Relaxed crystal structures

Cu2CoSn (Fm-3m), relaxed in PBEsol:
{"group": "Fm-3m", "cell": {"a": 5.972}, "sites": [["Co", "4a", 0, 0, 0], ["Sn", "4b", 0.5, 0.5, 0.5], ["Cu", "8c", 0.25, 0.25, 0.25]]}

CoIr2Zn (P-6m2), relaxed in PBEsol:
{"group": "P-6m2", "cell": {"a": 2.694, "c": 8.358}, "sites": [["Co", "1a", 0, 0, 0], ["Zn", "1b", 0, 0, 0.5], ["Ir", "2h", "1/3", "2/3", 0.2423]]}

CoIr2Zn (P-6m2), relaxed in PBEsol:
{"group": "P-6m2", "cell": {"a": 2.699, "c": 16.587}, "sites": [["Ir", "1a", 0, 0, 0], ["Co", "2h", "1/3", "2/3", 0.1216], ["Ir", "2g", 0, 0, 0.243], ["Zn", "2h", "1/3", "2/3", 0.3723], ["Ir", "1b", 0, 0, 0.5]]}

CoOsIr2 (P-3m1), relaxed in PBEsol:
{"group": "P-3m1", "cell": {"a": 2.682, "c": 17.02}, "sites": [["Ir", "1a", 0, 0, 0], ["Co", "2d", "1/3", "2/3", 0.12], ["Ir", "2c", 0, 0, 0.2415], ["Os", "2d", "2/3", "1/3", 0.3703], ["Ir", "1b", 0, 0, 0.5]]}
